Relaxed structures from a DFT study of these cases:
- a 2-atom Sn cluster on bare TiN(111), ending in Ti
- a single Sn adatom on bare TiN(111), ending in Ti
- a 3-atom Sn cluster on bare TiN(111), ending in Ti
- a 4-atom Sn cluster on bare TiN(111), ending in Ti

They can include metastable forms and reference structures, such as a clean host or a free molecule. Learned potentials proposed many of the starting structures, and made any amorphous part.

A slab (N36O12Sn3Ti48, net moment 4.4 μB), relaxed in PBEsol with the first 48 atoms held:
99
Lattice="10.3475 0 0 -5.1737 8.9612 0 0 0 26.7" pbc="T T F"
O 1.725 0 2
O 6.898 0 2
O -0.862 1.494 2
O 4.311 1.494 2
O 1.725 2.987 2
O 6.898 2.987 2
O -0.862 4.481 2
O 4.311 4.481 2
O -3.449 5.974 2
O 1.725 5.974 2
O -0.862 7.468 2
O 4.311 7.468 2
Ti 3.449 0 2.95
Ti 8.623 0 2.95
Ti 0.862 1.494 2.95
Ti 6.036 1.494 2.95
Ti -1.725 2.987 2.95
Ti 3.449 2.987 2.95
Ti 0.862 4.481 2.95
Ti 6.036 4.481 2.95
Ti -1.725 5.974 2.95
Ti 3.449 5.974 2.95
Ti -4.312 7.468 2.95
Ti 0.862 7.468 2.95
N 0 0 4.17
N 5.174 0 4.17
N 2.587 1.494 4.17
N 7.761 1.494 4.17
N 0 2.987 4.17
N 5.174 2.987 4.17
N -2.587 4.481 4.17
N 2.587 4.481 4.17
N 0 5.974 4.17
N 5.174 5.974 4.17
N -2.587 7.468 4.17
N 2.587 7.468 4.17
Ti 1.725 0 5.389
Ti 6.898 0 5.389
Ti -0.862 1.494 5.389
Ti 4.311 1.494 5.389
Ti 1.725 2.987 5.389
Ti 6.898 2.987 5.389
Ti -0.862 4.481 5.389
Ti 4.311 4.481 5.389
Ti -3.449 5.974 5.389
Ti 1.725 5.974 5.389
Ti -0.862 7.468 5.389
Ti 4.311 7.468 5.389
N 3.444 0 6.613
N 0.86 1.493 6.612
N 6.033 1.493 6.61
N -1.723 2.99 6.61
N 3.444 2.986 6.614
N 0.864 4.485 6.614
N 6.037 4.478 6.612
N -1.722 5.978 6.614
N 3.452 5.97 6.614
N 0.863 7.469 6.612
N 6.038 7.463 6.614
N 3.45 8.958 6.61
Ti 5.166 0 7.835
Ti 2.581 1.493 7.848
Ti 7.761 1.494 7.833
Ti 0.002 2.994 7.836
Ti 5.165 2.986 7.834
Ti -2.582 4.486 7.836
Ti 2.587 4.481 7.847
Ti 0.002 5.979 7.848
Ti 5.176 5.969 7.848
Ti -2.587 7.468 7.847
Ti 2.591 7.461 7.835
Ti 5.177 8.954 7.835
N 1.72 0.001 9.073
N 6.899 0.001 9.052
N 4.286 1.493 9.055
N 9.484 1.494 9.052
N 1.719 2.984 9.074
N 6.899 2.986 9.052
N -0.851 4.5 9.056
N 4.315 4.477 9.073
N 1.725 5.979 9.074
N 6.899 5.968 9.073
N 4.324 7.446 9.055
N -0.858 7.471 9.074
Ti 6.016 1.493 10.119
Ti -1.717 3 10.126
Ti 3.458 8.944 10.12
Ti 3.442 0.003 10.154
Ti 0.838 1.492 10.164
Ti 3.441 2.983 10.155
Ti 0.861 4.488 10.153
Ti 6.047 4.459 10.165
Ti -1.718 5.977 10.153
Ti 3.456 5.969 10.154
Ti 0.873 7.487 10.165
Ti 6.036 7.459 10.154
Sn 7.727 1.453 12.31
Sn 7.923 1.635 14.963
Sn 8.047 1.57 17.575

A slab (N36O12Sn3Ti48, net moment 6.6 μB), relaxed in r2SCAN+rVV10 with the first 48 atoms held:
99
Lattice="10.3475 0 0 -5.1737 8.9612 0 0 0 26.7" pbc="T T F"
O 1.725 0 2
O 6.898 0 2
O -0.862 1.494 2
O 4.311 1.494 2
O 1.725 2.987 2
O 6.898 2.987 2
O -0.862 4.481 2
O 4.311 4.481 2
O -3.449 5.974 2
O 1.725 5.974 2
O -0.862 7.468 2
O 4.311 7.468 2
Ti 3.449 0 2.95
Ti 8.623 0 2.95
Ti 0.862 1.494 2.95
Ti 6.036 1.494 2.95
Ti -1.725 2.987 2.95
Ti 3.449 2.987 2.95
Ti 0.862 4.481 2.95
Ti 6.036 4.481 2.95
Ti -1.725 5.974 2.95
Ti 3.449 5.974 2.95
Ti -4.312 7.468 2.95
Ti 0.862 7.468 2.95
N 0 0 4.17
N 5.174 0 4.17
N 2.587 1.494 4.17
N 7.761 1.494 4.17
N 0 2.987 4.17
N 5.174 2.987 4.17
N -2.587 4.481 4.17
N 2.587 4.481 4.17
N 0 5.974 4.17
N 5.174 5.974 4.17
N -2.587 7.468 4.17
N 2.587 7.468 4.17
Ti 1.725 0 5.389
Ti 6.898 0 5.389
Ti -0.862 1.494 5.389
Ti 4.311 1.494 5.389
Ti 1.725 2.987 5.389
Ti 6.898 2.987 5.389
Ti -0.862 4.481 5.389
Ti 4.311 4.481 5.389
Ti -3.449 5.974 5.389
Ti 1.725 5.974 5.389
Ti -0.862 7.468 5.389
Ti 4.311 7.468 5.389
N 8.626 0.006 6.625
N 0.864 1.495 6.627
N 6.038 1.493 6.627
N -1.724 2.989 6.627
N 3.452 2.982 6.625
N 0.862 4.481 6.62
N 6.034 4.48 6.627
N -1.731 5.974 6.625
N 3.449 5.974 6.62
N 0.862 7.468 6.62
N 6.034 7.469 6.627
N -1.725 8.959 6.628
Ti 0.002 0.006 7.87
Ti 5.173 0 7.863
Ti 2.59 1.489 7.87
Ti 7.764 1.499 7.87
Ti 0 2.987 7.864
Ti 5.176 2.981 7.87
Ti 2.59 4.474 7.853
Ti 7.754 4.481 7.87
Ti -0.007 5.974 7.852
Ti 5.174 5.974 7.863
Ti -2.593 7.467 7.87
Ti 2.59 7.474 7.852
N 1.725 0 9.095
N 6.908 0.015 9.073
N -0.853 1.509 9.093
N 4.32 1.478 9.093
N 1.734 2.972 9.074
N 6.898 2.987 9.095
N -0.88 4.482 9.074
N 4.319 4.465 9.073
N 1.725 5.974 9.068
N 6.88 5.974 9.093
N -0.88 7.467 9.073
N 4.32 7.484 9.073
Ti 0.875 1.507 10.223
Ti 6.049 1.48 10.223
Ti -1.719 3.005 10.223
Ti 3.445 2.995 10.207
Ti 0.86 4.478 10.178
Ti 6.018 4.477 10.223
Ti -1.716 5.974 10.207
Ti 3.453 5.974 10.177
Ti 0.861 7.471 10.176
Ti 6.018 7.472 10.223
Ti -1.719 8.944 10.223
Ti 3.445 8.954 10.206
Sn 2.62 4.429 12.508
Sn -0.067 5.979 12.508
Sn 2.618 7.527 12.508

A slab (N36O12Sn3Ti48, net moment 3.9 μB), relaxed in RPBE with the first 48 atoms held:
99
Lattice="10.3475 0 0 -5.1737 8.9612 0 0 0 26.7" pbc="T T F"
O 1.725 0 2
O 6.898 0 2
O -0.862 1.494 2
O 4.311 1.494 2
O 1.725 2.987 2
O 6.898 2.987 2
O -0.862 4.481 2
O 4.311 4.481 2
O -3.449 5.974 2
O 1.725 5.974 2
O -0.862 7.468 2
O 4.311 7.468 2
Ti 3.449 0 2.95
Ti 8.623 0 2.95
Ti 0.862 1.494 2.95
Ti 6.036 1.494 2.95
Ti -1.725 2.987 2.95
Ti 3.449 2.987 2.95
Ti 0.862 4.481 2.95
Ti 6.036 4.481 2.95
Ti -1.725 5.974 2.95
Ti 3.449 5.974 2.95
Ti -4.312 7.468 2.95
Ti 0.862 7.468 2.95
N 0 0 4.17
N 5.174 0 4.17
N 2.587 1.494 4.17
N 7.761 1.494 4.17
N 0 2.987 4.17
N 5.174 2.987 4.17
N -2.587 4.481 4.17
N 2.587 4.481 4.17
N 0 5.974 4.17
N 5.174 5.974 4.17
N -2.587 7.468 4.17
N 2.587 7.468 4.17
Ti 1.725 0 5.389
Ti 6.898 0 5.389
Ti -0.862 1.494 5.389
Ti 4.311 1.494 5.389
Ti 1.725 2.987 5.389
Ti 6.898 2.987 5.389
Ti -0.862 4.481 5.389
Ti 4.311 4.481 5.389
Ti -3.449 5.974 5.389
Ti 1.725 5.974 5.389
Ti -0.862 7.468 5.389
Ti 4.311 7.468 5.389
N 8.626 0.006 6.659
N 0.865 1.495 6.66
N 6.039 1.492 6.66
N -1.725 2.991 6.66
N 3.453 2.981 6.659
N 0.863 4.481 6.655
N 6.033 4.479 6.66
N -1.732 5.974 6.659
N 3.449 5.974 6.655
N 0.863 7.467 6.655
N 6.033 7.47 6.66
N -1.725 8.958 6.66
Ti 0.003 0.009 7.925
Ti 5.172 0.003 7.916
Ti 2.593 1.487 7.925
Ti 7.767 1.5 7.925
Ti -0.002 2.984 7.916
Ti 5.176 2.979 7.925
Ti 2.589 4.476 7.908
Ti 7.752 4.483 7.925
Ti -0.005 5.974 7.908
Ti 5.177 5.974 7.916
Ti -2.596 7.466 7.925
Ti 2.59 7.472 7.908
N 1.725 5.974 9.146
N 1.725 0 9.18
N 6.904 0.013 9.151
N -0.851 1.513 9.178
N 4.322 1.475 9.178
N 1.731 2.974 9.151
N 6.898 2.987 9.18
N -0.877 4.479 9.151
N 4.32 4.469 9.151
N 6.876 5.974 9.178
N -0.877 7.469 9.151
N 4.32 7.48 9.151
Ti 0.879 1.51 10.316
Ti 6.053 1.477 10.316
Ti -1.719 3.01 10.316
Ti 3.448 2.99 10.292
Ti 0.863 4.483 10.28
Ti 6.013 4.474 10.316
Ti -1.722 5.974 10.292
Ti 3.447 5.974 10.279
Ti 0.864 7.465 10.279
Ti 6.013 7.474 10.316
Ti -1.719 8.938 10.316
Ti 3.448 8.959 10.292
Sn 2.646 4.381 12.688
Sn -0.122 5.976 12.688
Sn 2.647 7.573 12.688

A slab (N36O12Sn3Ti48, net moment 6.5 μB), relaxed in r2SCAN+rVV10 with the first 48 atoms held:
99
Lattice="10.3475 0 0 -5.1737 8.9612 0 0 0 26.7" pbc="T T F"
O 1.725 0 2
O 6.898 0 2
O -0.862 1.494 2
O 4.311 1.494 2
O 1.725 2.987 2
O 6.898 2.987 2
O -0.862 4.481 2
O 4.311 4.481 2
O -3.449 5.974 2
O 1.725 5.974 2
O -0.862 7.468 2
O 4.311 7.468 2
Ti 3.449 0 2.95
Ti 8.623 0 2.95
Ti 0.862 1.494 2.95
Ti 6.036 1.494 2.95
Ti -1.725 2.987 2.95
Ti 3.449 2.987 2.95
Ti 0.862 4.481 2.95
Ti 6.036 4.481 2.95
Ti -1.725 5.974 2.95
Ti 3.449 5.974 2.95
Ti -4.312 7.468 2.95
Ti 0.862 7.468 2.95
N 0 0 4.17
N 5.174 0 4.17
N 2.587 1.494 4.17
N 7.761 1.494 4.17
N 0 2.987 4.17
N 5.174 2.987 4.17
N -2.587 4.481 4.17
N 2.587 4.481 4.17
N 0 5.974 4.17
N 5.174 5.974 4.17
N -2.587 7.468 4.17
N 2.587 7.468 4.17
Ti 1.725 0 5.389
Ti 6.898 0 5.389
Ti -0.862 1.494 5.389
Ti 4.311 1.494 5.389
Ti 1.725 2.987 5.389
Ti 6.898 2.987 5.389
Ti -0.862 4.481 5.389
Ti 4.311 4.481 5.389
Ti -3.449 5.974 5.389
Ti 1.725 5.974 5.389
Ti -0.862 7.468 5.389
Ti 4.311 7.468 5.389
N 3.446 -0.001 6.629
N 0.863 1.494 6.627
N 6.034 1.494 6.627
N -1.723 2.989 6.627
N 3.446 2.988 6.629
N 0.864 4.483 6.629
N 6.036 4.481 6.627
N -1.724 5.977 6.629
N 3.45 5.972 6.629
N -4.309 7.466 6.629
N 0.862 7.468 6.627
N 3.45 8.96 6.627
Ti 5.172 -0.001 7.86
Ti 2.587 1.494 7.874
Ti 7.761 1.494 7.864
Ti 0.001 2.989 7.861
Ti 5.171 2.988 7.859
Ti -2.586 4.483 7.861
Ti 2.587 4.481 7.87
Ti 0 5.974 7.874
Ti 5.174 5.975 7.874
Ti -2.587 7.468 7.87
Ti 2.587 7.465 7.86
Ti -5.172 8.96 7.859
N 1.723 0 9.088
N -0.859 1.495 9.083
N 4.291 1.494 9.073
N 1.722 2.987 9.088
N 6.898 2.991 9.083
N -0.853 4.497 9.074
N 4.313 4.479 9.088
N -3.448 5.972 9.088
N 1.725 5.977 9.088
N -0.861 7.47 9.088
N 4.322 7.451 9.073
N 1.724 8.959 9.084
Ti 3.446 0.004 10.216
Ti 0.855 1.493 10.224
Ti 6.014 1.495 10.174
Ti -1.715 3.003 10.18
Ti 3.446 2.983 10.216
Ti 0.859 4.485 10.216
Ti 6.039 4.474 10.225
Ti -1.719 5.974 10.216
Ti 3.454 5.974 10.216
Ti 0.865 7.474 10.227
Ti 6.034 7.464 10.216
Ti 3.461 8.944 10.175
Sn 7.719 1.451 12.376
Sn 7.936 1.63 15.012
Sn 8.067 1.589 17.645

A slab (N36O12Sn3Ti48, net moment 5.4 μB), relaxed in RPBE with the first 48 atoms held:
99
Lattice="10.3475 0 0 -5.1737 8.9612 0 0 0 26.7" pbc="T T F"
O 1.725 0 2
O 6.898 0 2
O -0.862 1.494 2
O 4.311 1.494 2
O 1.725 2.987 2
O 6.898 2.987 2
O -0.862 4.481 2
O 4.311 4.481 2
O -3.449 5.974 2
O 1.725 5.974 2
O -0.862 7.468 2
O 4.311 7.468 2
Ti 3.449 0 2.95
Ti 8.623 0 2.95
Ti 0.862 1.494 2.95
Ti 6.036 1.494 2.95
Ti -1.725 2.987 2.95
Ti 3.449 2.987 2.95
Ti 0.862 4.481 2.95
Ti 6.036 4.481 2.95
Ti -1.725 5.974 2.95
Ti 3.449 5.974 2.95
Ti -4.312 7.468 2.95
Ti 0.862 7.468 2.95
N 0 0 4.17
N 5.174 0 4.17
N 2.587 1.494 4.17
N 7.761 1.494 4.17
N 0 2.987 4.17
N 5.174 2.987 4.17
N -2.587 4.481 4.17
N 2.587 4.481 4.17
N 0 5.974 4.17
N 5.174 5.974 4.17
N -2.587 7.468 4.17
N 2.587 7.468 4.17
Ti 1.725 0 5.389
Ti 6.898 0 5.389
Ti -0.862 1.494 5.389
Ti 4.311 1.494 5.389
Ti 1.725 2.987 5.389
Ti 6.898 2.987 5.389
Ti -0.862 4.481 5.389
Ti 4.311 4.481 5.389
Ti -3.449 5.974 5.389
Ti 1.725 5.974 5.389
Ti -0.862 7.468 5.389
Ti 4.311 7.468 5.389
N 3.446 0 6.662
N 0.861 1.494 6.661
N 6.034 1.494 6.659
N -1.723 2.989 6.659
N 3.445 2.987 6.662
N 0.864 4.484 6.662
N 6.036 4.48 6.661
N -1.723 5.977 6.662
N 3.451 5.971 6.662
N -4.309 7.465 6.662
N 0.863 7.468 6.661
N 3.45 8.959 6.659
Ti 5.169 0.001 7.914
Ti 2.586 1.494 7.927
Ti 7.761 1.494 7.914
Ti 0.001 2.991 7.915
Ti 5.169 2.987 7.913
Ti -2.584 4.484 7.915
Ti 2.587 4.481 7.926
Ti 0.001 5.976 7.927
Ti 5.174 5.973 7.927
Ti -2.587 7.468 7.925
Ti 2.589 7.464 7.914
Ti -5.172 8.957 7.914
N 1.722 0.002 9.171
N 6.899 0 9.158
N -0.862 1.494 9.158
N 4.291 1.494 9.155
N 1.722 2.985 9.171
N 6.899 2.988 9.158
N -0.853 4.497 9.156
N 4.314 4.479 9.171
N 1.724 5.978 9.171
N 6.898 5.971 9.171
N -0.859 7.469 9.171
N 4.321 7.451 9.155
Ti 3.445 0.004 10.306
Ti 0.845 1.493 10.316
Ti 6.018 1.494 10.272
Ti -1.717 3.001 10.277
Ti 3.445 2.984 10.306
Ti 0.86 4.486 10.305
Ti 6.044 4.465 10.316
Ti -1.719 5.975 10.305
Ti 3.454 5.973 10.306
Ti 0.87 7.483 10.318
Ti 6.035 7.462 10.306
Ti 3.459 8.946 10.273
Sn 7.728 1.46 12.533
Sn 7.876 1.579 15.255
Sn 8.011 1.544 17.924

A slab (N36O12Sn4Ti48), relaxed in PBEsol with the first 48 atoms held:
100
Lattice="10.3475 0 0 -5.1737 8.9612 0 0 0 26.7" pbc="T T F"
O 1.725 0 2
O 6.898 0 2
O -0.862 1.494 2
O 4.311 1.494 2
O 1.725 2.987 2
O 6.898 2.987 2
O -0.862 4.481 2
O 4.311 4.481 2
O -3.449 5.974 2
O 1.725 5.974 2
O -0.862 7.468 2
O 4.311 7.468 2
Ti 3.449 0 2.95
Ti 8.623 0 2.95
Ti 0.862 1.494 2.95
Ti 6.036 1.494 2.95
Ti -1.725 2.987 2.95
Ti 3.449 2.987 2.95
Ti 0.862 4.481 2.95
Ti 6.036 4.481 2.95
Ti -1.725 5.974 2.95
Ti 3.449 5.974 2.95
Ti -4.312 7.468 2.95
Ti 0.862 7.468 2.95
N 0 0 4.17
N 5.174 0 4.17
N 2.587 1.494 4.17
N 7.761 1.494 4.17
N 0 2.987 4.17
N 5.174 2.987 4.17
N -2.587 4.481 4.17
N 2.587 4.481 4.17
N 0 5.974 4.17
N 5.174 5.974 4.17
N -2.587 7.468 4.17
N 2.587 7.468 4.17
Ti 1.725 0 5.389
Ti 6.898 0 5.389
Ti -0.862 1.494 5.389
Ti 4.311 1.494 5.389
Ti 1.725 2.987 5.389
Ti 6.898 2.987 5.389
Ti -0.862 4.481 5.389
Ti 4.311 4.481 5.389
Ti -3.449 5.974 5.389
Ti 1.725 5.974 5.389
Ti -0.862 7.468 5.389
Ti 4.311 7.468 5.389
N 3.452 0.001 6.603
N 0.858 1.496 6.602
N 6.032 1.497 6.608
N 3.456 2.999 6.613
N 8.621 2.986 6.61
N 0.87 4.483 6.615
N 6.044 4.489 6.611
N -1.716 5.971 6.614
N 3.453 5.982 6.613
N 0.862 7.463 6.615
N 6.036 7.466 6.606
N 3.439 8.958 6.611
Ti 2.587 1.503 7.804
Ti 7.75 1.494 7.841
Ti -0.008 2.996 7.828
Ti 5.182 3.005 7.843
Ti -2.575 4.473 7.846
Ti 5.177 5.974 7.844
Ti -2.586 7.467 7.826
Ti 0.002 8.956 7.832
Ti 5.162 8.954 7.824
Ti 2.6 4.493 7.852
Ti 0.013 5.965 7.855
Ti 2.571 7.465 7.855
N 1.706 0.001 9.02
N 4.321 1.507 9.026
N 9.46 1.491 9.037
N 1.744 3.006 9.031
N 6.915 3.006 9.078
N -0.845 4.462 9.083
N 4.328 4.5 9.087
N -3.436 5.962 9.055
N 1.729 5.975 9.099
N -0.857 7.468 9.056
N 4.297 7.466 9.06
N 1.705 8.948 9.077
Ti 3.418 0.027 10.104
Ti 0.854 1.499 10.072
Ti 6.034 1.499 10.122
Ti -1.718 5.984 10.137
Ti -4.299 7.476 10.137
Ti 8.63 0.001 10.154
Ti -1.704 2.974 10.168
Ti 3.469 2.971 10.157
Ti 0.895 4.454 10.169
Ti 6.061 4.496 10.163
Ti 3.459 5.991 10.166
Ti 0.83 7.482 10.188
Sn 10.299 0.063 12.437
Sn 4.862 0.71 12.518
Sn 2.181 2.036 12.491
Sn -2.498 7.427 12.462

A slab (N36O12Sn4Ti48), relaxed in PBEsol with the first 48 atoms held:
100
Lattice="10.3475 0 0 -5.1737 8.9612 0 0 0 26.7" pbc="T T F"
O 1.725 0 2
O 6.898 0 2
O -0.862 1.494 2
O 4.311 1.494 2
O 1.725 2.987 2
O 6.898 2.987 2
O -0.862 4.481 2
O 4.311 4.481 2
O -3.449 5.974 2
O 1.725 5.974 2
O -0.862 7.468 2
O 4.311 7.468 2
Ti 3.449 0 2.95
Ti 8.623 0 2.95
Ti 0.862 1.494 2.95
Ti 6.036 1.494 2.95
Ti -1.725 2.987 2.95
Ti 3.449 2.987 2.95
Ti 0.862 4.481 2.95
Ti 6.036 4.481 2.95
Ti -1.725 5.974 2.95
Ti 3.449 5.974 2.95
Ti -4.312 7.468 2.95
Ti 0.862 7.468 2.95
N 0 0 4.17
N 5.174 0 4.17
N 2.587 1.494 4.17
N 7.761 1.494 4.17
N 0 2.987 4.17
N 5.174 2.987 4.17
N -2.587 4.481 4.17
N 2.587 4.481 4.17
N 0 5.974 4.17
N 5.174 5.974 4.17
N -2.587 7.468 4.17
N 2.587 7.468 4.17
Ti 1.725 0 5.389
Ti 6.898 0 5.389
Ti -0.862 1.494 5.389
Ti 4.311 1.494 5.389
Ti 1.725 2.987 5.389
Ti 6.898 2.987 5.389
Ti -0.862 4.481 5.389
Ti 4.311 4.481 5.389
Ti -3.449 5.974 5.389
Ti 1.725 5.974 5.389
Ti -0.862 7.468 5.389
Ti 4.311 7.468 5.389
N 3.444 0.003 6.603
N 8.626 0.002 6.612
N 0.856 1.496 6.611
N 6.041 1.502 6.604
N -1.719 2.995 6.611
N 3.449 2.991 6.612
N 0.867 4.476 6.61
N 6.04 4.489 6.611
N -1.724 5.975 6.612
N 3.454 5.97 6.611
N 0.867 7.464 6.604
N 6.03 7.469 6.61
Ti 0.004 0.001 7.849
Ti 5.175 0.001 7.807
Ti 2.573 1.492 7.83
Ti 7.767 1.508 7.83
Ti 5.183 3 7.83
Ti 2.586 4.485 7.849
Ti 7.759 4.479 7.849
Ti 0.01 5.964 7.83
Ti -2.601 7.471 7.83
Ti 2.592 7.454 7.83
Ti 0.001 2.989 7.856
Ti 5.174 5.976 7.856
N 6.906 0.004 8.997
N 4.311 1.502 8.997
N -0.863 7.467 8.995
N 1.72 0.003 9.078
N -0.851 1.514 9.079
N 1.707 2.989 9.08
N 6.904 2.997 9.079
N -0.851 4.467 9.078
N 4.324 4.501 9.079
N 1.729 5.972 9.079
N 6.88 5.977 9.078
N 4.322 7.453 9.08
Ti 3.481 0.006 10.109
Ti 8.609 0.007 10.105
Ti 6.025 1.475 10.11
Ti 3.462 2.979 10.105
Ti -1.712 5.996 10.102
Ti 0.852 7.499 10.111
Ti 0.877 1.497 10.172
Ti 8.62 2.984 10.172
Ti 0.861 4.495 10.173
Ti 6.034 4.477 10.172
Ti 3.444 5.988 10.172
Ti -4.298 7.473 10.174
Sn 7.182 0.007 12.405
Sn 4.174 1.737 12.404
Sn -0.998 7.242 12.4
Sn 5.181 0.008 14.524

A slab (N36O12Sn4Ti48), relaxed in PBEsol with the first 48 atoms held:
100
Lattice="10.3475 0 0 -5.1737 8.9612 0 0 0 26.7" pbc="T T F"
O 1.725 0 2
O 6.898 0 2
O -0.862 1.494 2
O 4.311 1.494 2
O 1.725 2.987 2
O 6.898 2.987 2
O -0.862 4.481 2
O 4.311 4.481 2
O -3.449 5.974 2
O 1.725 5.974 2
O -0.862 7.468 2
O 4.311 7.468 2
Ti 3.449 0 2.95
Ti 8.623 0 2.95
Ti 0.862 1.494 2.95
Ti 6.036 1.494 2.95
Ti -1.725 2.987 2.95
Ti 3.449 2.987 2.95
Ti 0.862 4.481 2.95
Ti 6.036 4.481 2.95
Ti -1.725 5.974 2.95
Ti 3.449 5.974 2.95
Ti -4.312 7.468 2.95
Ti 0.862 7.468 2.95
N 0 0 4.17
N 5.174 0 4.17
N 2.587 1.494 4.17
N 7.761 1.494 4.17
N 0 2.987 4.17
N 5.174 2.987 4.17
N -2.587 4.481 4.17
N 2.587 4.481 4.17
N 0 5.974 4.17
N 5.174 5.974 4.17
N -2.587 7.468 4.17
N 2.587 7.468 4.17
Ti 1.725 0 5.389
Ti 6.898 0 5.389
Ti -0.862 1.494 5.389
Ti 4.311 1.494 5.389
Ti 1.725 2.987 5.389
Ti 6.898 2.987 5.389
Ti -0.862 4.481 5.389
Ti 4.311 4.481 5.389
Ti -3.449 5.974 5.389
Ti 1.725 5.974 5.389
Ti -0.862 7.468 5.389
Ti 4.311 7.468 5.389
N 8.623 0.008 6.615
N 0.86 1.492 6.61
N 6.039 1.486 6.614
N 3.455 2.982 6.604
N 8.619 2.992 6.614
N 0.861 4.477 6.603
N 6.034 4.485 6.611
N -1.732 5.973 6.611
N 3.452 5.978 6.608
N -4.315 7.477 6.615
N 0.865 7.463 6.605
N -1.724 8.953 6.609
Ti 2.586 1.48 7.833
Ti -0.004 2.977 7.837
Ti 5.194 2.986 7.832
Ti 2.596 4.481 7.814
Ti -0.007 5.969 7.827
Ti 5.176 5.981 7.844
Ti -2.595 7.459 7.847
Ti 2.589 7.471 7.835
Ti 0.004 8.947 7.837
Ti -0.004 0.018 7.853
Ti 7.763 1.505 7.852
Ti 7.747 4.484 7.852
N 4.325 1.471 9.03
N 1.73 2.968 9.034
N 4.33 4.494 9.038
N 1.724 5.974 9.042
N -0.875 7.445 9.047
N 1.718 -0.001 9.078
N 6.904 0.013 9.055
N -0.856 1.516 9.092
N 6.893 2.986 9.099
N -0.883 4.477 9.055
N 6.873 5.978 9.095
N 4.321 7.48 9.064
Ti 8.615 -0.001 10.147
Ti 3.46 2.989 10.082
Ti 0.867 4.47 10.11
Ti -1.716 5.968 10.148
Ti 0.853 7.465 10.135
Ti -1.713 8.955 10.148
Ti 0.902 1.504 10.181
Ti 6.018 1.468 10.179
Ti -1.722 3.003 10.161
Ti 6.006 4.482 10.162
Ti 3.433 5.975 10.155
Ti 6.02 7.49 10.178
Sn 2.68 4.361 12.447
Sn 3.217 1.439 12.457
Sn 0.056 5.915 12.46
Sn 2.586 7.655 12.455

A slab (N36O12Sn4Ti48, net moment 1.4 μB), relaxed in PBEsol with the first 48 atoms held:
100
Lattice="10.3475 0 0 -5.1737 8.9612 0 0 0 26.7" pbc="T T F"
O 1.725 0 2
O 6.898 0 2
O -0.862 1.494 2
O 4.311 1.494 2
O 1.725 2.987 2
O 6.898 2.987 2
O -0.862 4.481 2
O 4.311 4.481 2
O -3.449 5.974 2
O 1.725 5.974 2
O -0.862 7.468 2
O 4.311 7.468 2
Ti 3.449 0 2.95
Ti 8.623 0 2.95
Ti 0.862 1.494 2.95
Ti 6.036 1.494 2.95
Ti -1.725 2.987 2.95
Ti 3.449 2.987 2.95
Ti 0.862 4.481 2.95
Ti 6.036 4.481 2.95
Ti -1.725 5.974 2.95
Ti 3.449 5.974 2.95
Ti -4.312 7.468 2.95
Ti 0.862 7.468 2.95
N 0 0 4.17
N 5.174 0 4.17
N 2.587 1.494 4.17
N 7.761 1.494 4.17
N 0 2.987 4.17
N 5.174 2.987 4.17
N -2.587 4.481 4.17
N 2.587 4.481 4.17
N 0 5.974 4.17
N 5.174 5.974 4.17
N -2.587 7.468 4.17
N 2.587 7.468 4.17
Ti 1.725 0 5.389
Ti 6.898 0 5.389
Ti -0.862 1.494 5.389
Ti 4.311 1.494 5.389
Ti 1.725 2.987 5.389
Ti 6.898 2.987 5.389
Ti -0.862 4.481 5.389
Ti 4.311 4.481 5.389
Ti -3.449 5.974 5.389
Ti 1.725 5.974 5.389
Ti -0.862 7.468 5.389
Ti 4.311 7.468 5.389
N 0.857 1.494 6.6
N 6.031 1.495 6.608
N 3.456 2.997 6.611
N 8.619 2.984 6.61
N 0.87 4.48 6.614
N 6.043 4.487 6.612
N -1.717 5.967 6.612
N 3.45 5.982 6.614
N 0.86 7.46 6.614
N 6.034 7.463 6.605
N -1.723 8.96 6.601
N 3.436 8.956 6.608
Ti 2.586 1.502 7.806
Ti 7.748 1.493 7.84
Ti -0.009 2.994 7.83
Ti 5.183 3.004 7.841
Ti -2.576 4.471 7.846
Ti 5.177 5.973 7.844
Ti -2.587 7.465 7.826
Ti 0.001 8.954 7.834
Ti 5.161 8.953 7.825
Ti 2.599 4.492 7.851
Ti 0.013 5.962 7.854
Ti 2.568 7.462 7.856
N 1.705 -0.001 9.021
N 4.319 1.504 9.025
N 9.456 1.487 9.04
N 1.742 3.003 9.032
N 6.912 3.002 9.081
N -0.846 4.459 9.088
N 4.326 4.497 9.089
N -3.439 5.959 9.059
N 1.727 5.97 9.103
N -0.858 7.463 9.058
N 4.295 7.463 9.063
N 1.703 8.945 9.081
Ti 3.418 0.02 10.108
Ti 0.848 1.493 10.076
Ti 6.028 1.495 10.123
Ti -1.723 5.981 10.139
Ti -4.298 7.476 10.139
Ti -1.712 2.969 10.168
Ti 3.466 2.962 10.155
Ti 0.893 4.448 10.168
Ti 6.057 4.492 10.165
Ti 3.457 5.986 10.169
Ti 0.828 7.473 10.189
Ti 3.454 8.956 10.153
Sn 10.306 0.054 12.44
Sn 4.856 0.747 12.527
Sn 2.173 2.045 12.491
Sn -2.495 7.428 12.467
